Relaxed point defects in CoCN2 (P63/mmc)

Each is one defect in a periodic cell, named by the atoms that it adds and removes. Nearby atoms may have rearranged, and its site needn't be the most stable one. Unless it was free, the lattice is the bulk crystal's, which may come from another functional.

One interstitial Si atom (C18Co18N36Si, net moment 4 μB), relaxed in r2SCAN with the lattice free:
73
Lattice="-4.7725 -8.2662 0.0001 -4.7833 8.2724 0.0036 0.0165 -22.0528 -9.4243" pbc="T T T"
Co -3.311 -27.402 -9.378
Co -1.642 -24.772 -9.406
Co -0.199 -22.011 -9.378
Co -1.643 -19.26 -9.408
Co -4.81 -25.052 -9.33
Co -2.984 -21.888 -9.33
Si -6.82 -21.782 -9.293
N -6.471 -20.322 -8.358
N -3.138 -14.548 -8.358
N -4.791 -17.443 -8.346
N -4.629 -23.047 -8.217
N -3.221 -20.108 -8.246
N -1.698 -17.47 -8.246
N -7.939 -17.446 -8.22
N -6.363 -14.716 -8.22
N -4.821 -11.915 -8.238
C -6.427 -20.249 -7.107
C -4.774 -17.453 -7.116
C -3.178 -14.623 -7.107
C -4.745 -22.98 -7.012
C -3.207 -20.156 -7.022
C -1.649 -17.459 -7.022
C -7.955 -17.429 -6.995
C -6.385 -14.71 -6.995
C -4.806 -11.923 -7.016
N -4.757 -17.463 -5.893
N -3.257 -14.713 -5.915
N -1.615 -11.87 -5.915
N -6.413 -14.707 -5.766
N -7.979 -11.92 -5.79
N -4.788 -11.934 -5.782
N -6.396 -9.177 -5.79
N -3.199 -9.14 -5.766
N -4.826 -6.401 -5.765
Co -3.219 -16.554 -4.701
Co -6.343 -16.547 -4.71
Co -4.82 -13.759 -4.696
Co -6.383 -11.013 -4.664
Co -3.223 -10.994 -4.696
Co -0.003 -10.982 -4.701
Co -4.831 -8.254 -4.69
Co -6.38 -5.504 -4.681
Co -3.224 -5.471 -4.69
N -4.795 -15.636 -3.63
N -6.394 -12.856 -3.56
N -3.169 -12.869 -3.642
N -7.972 -10.095 -3.569
N -4.792 -10.082 -3.56
N -1.585 -10.076 -3.63
N -6.437 -7.333 -3.597
N -4.825 -4.54 -3.597
N -3.261 -7.304 -3.469
C -6.393 -7.307 -2.372
C -7.993 -4.572 -2.403
C -4.825 -4.591 -2.372
C -6.349 -1.873 -2.391
C -4.737 0.92 -2.391
C -4.817 -10.073 -2.33
C -3.2 -7.34 -2.273
C -1.641 -4.572 -2.33
C -3.242 -1.805 -2.342
N -8.031 -4.551 -1.185
N -6.436 -2.08 -1.175
N -4.6 1.099 -1.175
N -4.832 -10.062 -1.105
N -6.342 -7.26 -1.149
N -4.841 -4.659 -1.149
N -1.659 -4.565 -1.105
N -3.294 -1.775 -1.112
N -3.207 -7.336 -1.019
Co -5.149 -0.704 -0.649
Co -4.785 2.81 -0.042
Co -3.237 5.49 -0.042
